Relaxed surfaces of Ti4ON (Cmmm)

Miller indices refer to the conventional cell with roughly a = 7.0 Å, b = 7.0 Å, c = 3.0 Å. A slab's termination, or an adsorbate's site, needn't be the most stable one. Unless it was free, the lattice is the bulk crystal's, which may come from another functional.

A (110) slab (4 N, 4 O and 16 Ti atoms), relaxed in RPBE:
24
Lattice="5.854 0 0 2.6897 5.1996 0 0 0 24.7014" pbc="T T F"
O 7.125 2.555 7.494
Ti 1.22 0.804 8.304
Ti 5.547 3.314 8.304
Ti 2.604 3.366 8.787
Ti 4.135 0.735 9.018
N 4.282 2.621 9.8
N 2.713 5.199 9.8
Ti 5.99 1.864 10.802
Ti 4.396 4.457 10.773
Ti 3.104 1.893 11.35
Ti 7.38 4.487 11.35
O 5.603 5.191 12.348
O 7.19 2.594 12.354
Ti 1.145 0.692 13.351
Ti 5.413 3.298 13.351
Ti 4.113 0.722 13.9
Ti 2.543 3.329 13.929
N 4.226 2.587 14.902
N 8.511 5.165 14.902
Ti 5.968 1.851 15.683
Ti 4.334 4.419 15.914
Ti 3.029 1.781 16.398
Ti 7.246 4.471 16.398
O 2.978 0.031 17.207

A (110) slab with CO added as an adsorbate (1 C, 4 N, 5 O and 16 Ti atoms), relaxed in RPBE with the first 17 atoms held:
26
Lattice="5.854 0 0 2.6897 5.1996 0 0 0 24.7014" pbc="T T F"
O 7.125 2.555 6.244
Ti 1.22 0.804 7.054
Ti 5.547 3.314 7.054
Ti 2.604 3.366 7.537
Ti 4.135 0.735 7.768
N 4.282 2.621 8.55
N 2.713 5.199 8.55
Ti 4.396 4.457 9.523
Ti 5.99 1.864 9.552
Ti 3.104 1.893 10.1
Ti 7.38 4.487 10.1
O 7.19 2.594 11.104
O 5.603 5.191 11.098
Ti 1.145 0.692 12.101
Ti 5.413 3.298 12.101
Ti 4.113 0.722 12.65
Ti 2.543 3.329 12.679
N 8.509 5.169 13.637
N 4.235 2.572 13.668
Ti 5.932 1.805 14.513
Ti 4.315 4.4 14.683
Ti 7.215 4.476 15.129
Ti 3.055 1.88 15.268
O 2.982 0.046 15.92
C 3.006 3.618 16.199
O 2.962 4.93 16.415

A (110) slab with CO added as an adsorbate (1 C, 4 N, 5 O and 16 Ti atoms), relaxed in RPBE with the first 17 atoms held:
26
Lattice="5.854 0 0 2.6897 5.1996 0 0 0 24.7014" pbc="T T F"
O 7.125 2.555 6.244
Ti 1.22 0.804 7.054
Ti 5.547 3.314 7.054
Ti 2.604 3.366 7.537
Ti 4.135 0.735 7.768
N 4.282 2.621 8.55
N 2.713 5.199 8.55
Ti 4.396 4.457 9.523
Ti 5.99 1.864 9.552
Ti 3.104 1.893 10.1
Ti 7.38 4.487 10.1
O 7.19 2.594 11.104
O 5.603 5.191 11.098
Ti 1.145 0.692 12.101
Ti 5.413 3.298 12.101
Ti 4.113 0.722 12.65
Ti 2.543 3.329 12.679
N 4.189 2.555 13.662
N 8.467 5.147 13.662
Ti 5.846 1.777 14.619
Ti 3.976 4.201 14.908
Ti 2.874 1.594 14.996
Ti 7.008 4.42 14.996
O 5.423 5.082 15.913
O 7.176 2.586 16.112
C 2.533 3.323 16.052
